Relaxed structures from a DFT study of N2H4 adsorbed on Mo(110)

They can include metastable forms and reference structures, such as a clean host or a free molecule. Learned potentials proposed many of the starting structures, and made any amorphous part.

A slab (H4Mo64N2), relaxed in rev-vdW-DF2 with the first 32 atoms held:
70
Lattice="10.9074 0 0 -3.6358 10.2836 0 0 0 22.5" pbc="T T F"
Mo 0 0 6
Mo 2.727 0 6
Mo 5.454 0 6
Mo 8.181 0 6
Mo -0.909 2.571 6
Mo 1.818 2.571 6
Mo 4.545 2.571 6
Mo 7.272 2.571 6
Mo -1.818 5.142 6
Mo 0.909 5.142 6
Mo 3.636 5.142 6
Mo 6.363 5.142 6
Mo -2.727 7.713 6
Mo 0 7.713 6
Mo 2.727 7.713 6
Mo 5.454 7.713 6
Mo 0.909 1.285 8.226
Mo 3.636 1.285 8.226
Mo 6.363 1.285 8.226
Mo 9.089 1.285 8.226
Mo 0 3.856 8.226
Mo 2.727 3.856 8.226
Mo 5.454 3.856 8.226
Mo 8.181 3.856 8.226
Mo -0.909 6.427 8.226
Mo 1.818 6.427 8.226
Mo 4.545 6.427 8.226
Mo 7.272 6.427 8.226
Mo -1.818 8.998 8.226
Mo 0.909 8.998 8.226
Mo 3.636 8.998 8.226
Mo 6.363 8.998 8.226
Mo 6.364 5.154 10.448
Mo 1.816 10.271 10.448
Mo 8.168 0.006 10.462
Mo 10.904 -0.001 10.459
Mo -0.906 2.57 10.453
Mo 1.815 2.572 10.453
Mo 4.559 2.566 10.474
Mo 7.257 2.576 10.474
Mo -1.815 5.143 10.461
Mo 0.913 5.142 10.459
Mo 3.649 5.136 10.462
Mo -2.728 7.712 10.464
Mo 0.001 7.714 10.464
Mo 2.728 7.709 10.462
Mo 5.452 7.717 10.462
Mo -0.912 10.282 10.461
Mo 0.9 1.29 12.607
Mo 3.602 1.257 12.563
Mo 9.111 1.301 12.593
Mo 2.706 3.841 12.593
Mo 0.009 3.852 12.607
Mo 8.215 3.885 12.562
Mo -0.907 6.432 12.606
Mo 1.818 6.428 12.6
Mo 4.56 6.41 12.602
Mo 7.274 6.44 12.606
Mo -1.82 8.994 12.606
Mo 0.907 8.986 12.606
Mo 3.621 9.016 12.602
Mo 6.363 8.997 12.6
Mo 6.395 1.259 12.684
Mo 5.421 3.884 12.683
N 6.249 1.922 14.871
N 5.571 3.224 14.871
H 7.242 2.093 15.086
H 4.579 3.055 15.092
H 5.848 1.292 15.579
H 5.976 3.856 15.575

A slab (H4Mo64N2), relaxed in rev-vdW-DF2 with the first 32 atoms held:
70
Lattice="10.9074 0 0 -3.6358 10.2836 0 0 0 22.5" pbc="T T F"
Mo 0 0 6
Mo 2.727 0 6
Mo 5.454 0 6
Mo 8.181 0 6
Mo -0.909 2.571 6
Mo 1.818 2.571 6
Mo 4.545 2.571 6
Mo 7.272 2.571 6
Mo -1.818 5.142 6
Mo 0.909 5.142 6
Mo 3.636 5.142 6
Mo 6.363 5.142 6
Mo -2.727 7.713 6
Mo 0 7.713 6
Mo 2.727 7.713 6
Mo 5.454 7.713 6
Mo 0.909 1.285 8.226
Mo 3.636 1.285 8.226
Mo 6.363 1.285 8.226
Mo 9.089 1.285 8.226
Mo 0 3.856 8.226
Mo 2.727 3.856 8.226
Mo 5.454 3.856 8.226
Mo 8.181 3.856 8.226
Mo -0.909 6.427 8.226
Mo 1.818 6.427 8.226
Mo 4.545 6.427 8.226
Mo 7.272 6.427 8.226
Mo -1.818 8.998 8.226
Mo 0.909 8.998 8.226
Mo 3.636 8.998 8.226
Mo 6.363 8.998 8.226
Mo 0.01 0.003 10.456
Mo -0.907 2.574 10.46
Mo 1.816 2.57 10.463
Mo 4.546 2.567 10.459
Mo 7.269 2.574 10.451
Mo -1.819 5.145 10.459
Mo 0.911 5.143 10.463
Mo 3.634 5.138 10.46
Mo 6.365 5.139 10.451
Mo -0.003 7.714 10.461
Mo 2.717 7.71 10.456
Mo 5.446 7.724 10.476
Mo 8.171 7.72 10.459
Mo -0.906 10.282 10.461
Mo 1.827 10.277 10.459
Mo 4.553 10.272 10.476
Mo 0.918 1.296 12.608
Mo 3.635 1.283 12.596
Mo 6.379 1.295 12.61
Mo 9.1 1.344 12.552
Mo 5.462 3.84 12.604
Mo 0.007 3.861 12.608
Mo 2.719 3.851 12.608
Mo 8.172 3.873 12.604
Mo -0.908 6.43 12.596
Mo 1.809 6.417 12.608
Mo 4.534 6.369 12.552
Mo 7.255 6.418 12.61
Mo -1.843 9.01 12.607
Mo 0.934 8.987 12.607
Mo 6.425 8.946 12.689
Mo 3.574 9.05 12.689
N 4.288 8.817 14.85
N 5.71 9.179 14.85
H 4.226 7.812 15.068
H 5.772 10.184 15.068
H 6.229 8.65 15.565
H 3.769 9.346 15.566

A slab (H4Mo64N2), relaxed in rev-vdW-DF2 with the first 32 atoms held:
70
Lattice="10.9074 0 0 -3.6358 10.2836 0 0 0 22.5" pbc="T T F"
Mo 0 0 6
Mo 2.727 0 6
Mo 5.454 0 6
Mo 8.181 0 6
Mo -0.909 2.571 6
Mo 1.818 2.571 6
Mo 4.545 2.571 6
Mo 7.272 2.571 6
Mo -1.818 5.142 6
Mo 0.909 5.142 6
Mo 3.636 5.142 6
Mo 6.363 5.142 6
Mo -2.727 7.713 6
Mo 0 7.713 6
Mo 2.727 7.713 6
Mo 5.454 7.713 6
Mo 0.909 1.285 8.226
Mo 3.636 1.285 8.226
Mo 6.363 1.285 8.226
Mo 9.089 1.285 8.226
Mo 0 3.856 8.226
Mo 2.727 3.856 8.226
Mo 5.454 3.856 8.226
Mo 8.181 3.856 8.226
Mo -0.909 6.427 8.226
Mo 1.818 6.427 8.226
Mo 4.545 6.427 8.226
Mo 7.272 6.427 8.226
Mo -1.818 8.998 8.226
Mo 0.909 8.998 8.226
Mo 3.636 8.998 8.226
Mo 6.363 8.998 8.226
Mo 0.002 0.001 10.463
Mo 5.454 0.004 10.461
Mo -0.909 2.571 10.463
Mo 1.818 2.567 10.463
Mo 4.543 2.573 10.461
Mo 7.27 2.571 10.461
Mo 0.908 5.141 10.456
Mo 6.362 5.141 10.458
Mo 9.086 5.141 10.459
Mo 3.62 5.153 10.47
Mo -2.724 7.713 10.461
Mo 0.015 7.703 10.468
Mo 2.728 7.718 10.454
Mo 5.458 7.715 10.461
Mo -0.907 10.281 10.463
Mo 4.544 10.282 10.464
Mo 0.911 1.282 12.605
Mo 3.636 1.282 12.602
Mo 6.357 1.288 12.6
Mo 9.09 1.284 12.602
Mo -0.019 3.839 12.585
Mo 2.726 3.842 12.586
Mo 5.458 3.858 12.604
Mo 8.172 3.86 12.601
Mo -0.912 6.411 12.586
Mo 4.562 6.442 12.571
Mo 7.275 6.426 12.603
Mo -1.819 8.999 12.602
Mo 0.923 8.995 12.59
Mo 3.645 9.009 12.597
Mo 6.369 8.997 12.603
Mo 1.805 6.436 12.727
N 1.948 6.263 14.987
H 3.28 4.781 15.217
H 1.719 4.287 15.255
H 2.587 6.984 15.345
H 1.03 6.492 15.386
N 2.359 5.008 15.631

A slab (H4Mo64N2), relaxed in rev-vdW-DF2 with the first 32 atoms held:
70
Lattice="10.9074 0 0 -3.6358 10.2836 0 0 0 22.5" pbc="T T F"
Mo 0 0 6
Mo 2.727 0 6
Mo 5.454 0 6
Mo 8.181 0 6
Mo -0.909 2.571 6
Mo 1.818 2.571 6
Mo 4.545 2.571 6
Mo 7.272 2.571 6
Mo -1.818 5.142 6
Mo 0.909 5.142 6
Mo 3.636 5.142 6
Mo 6.363 5.142 6
Mo -2.727 7.713 6
Mo 0 7.713 6
Mo 2.727 7.713 6
Mo 5.454 7.713 6
Mo 0.909 1.285 8.226
Mo 3.636 1.285 8.226
Mo 6.363 1.285 8.226
Mo 9.089 1.285 8.226
Mo 0 3.856 8.226
Mo 2.727 3.856 8.226
Mo 5.454 3.856 8.226
Mo 8.181 3.856 8.226
Mo -0.909 6.427 8.226
Mo 1.818 6.427 8.226
Mo 4.545 6.427 8.226
Mo 7.272 6.427 8.226
Mo -1.818 8.998 8.226
Mo 0.909 8.998 8.226
Mo 3.636 8.998 8.226
Mo 6.363 8.998 8.226
Mo 1.816 2.564 10.448
Mo 5.456 7.72 10.448
Mo 0 0 10.469
Mo 5.454 0 10.462
Mo 8.182 0.003 10.462
Mo 4.53 2.57 10.462
Mo 7.275 2.57 10.453
Mo 9.998 2.569 10.463
Mo -1.818 5.142 10.46
Mo 0.914 5.127 10.465
Mo 3.636 5.142 10.469
Mo 6.358 5.156 10.465
Mo -2.726 7.714 10.463
Mo -0.003 7.714 10.453
Mo 2.741 7.714 10.462
Mo -0.91 10.281 10.462
Mo 5.505 3.811 12.549
Mo 1.767 6.473 12.549
Mo 0.912 1.288 12.609
Mo 3.628 1.3 12.599
Mo 6.369 1.275 12.611
Mo 9.086 1.288 12.597
Mo 0.006 3.859 12.59
Mo 8.183 3.855 12.615
Mo -0.911 6.429 12.615
Mo 7.266 6.425 12.59
Mo -1.815 8.996 12.597
Mo 0.902 9.009 12.611
Mo 3.644 8.984 12.6
Mo 6.36 8.995 12.609
Mo 2.778 3.88 12.701
Mo 4.493 6.404 12.702
N 3.095 4.642 14.884
N 4.18 5.64 14.884
H 2.219 5.149 15.086
H 5.056 5.134 15.086
H 3.247 3.948 15.633
H 4.028 6.335 15.632
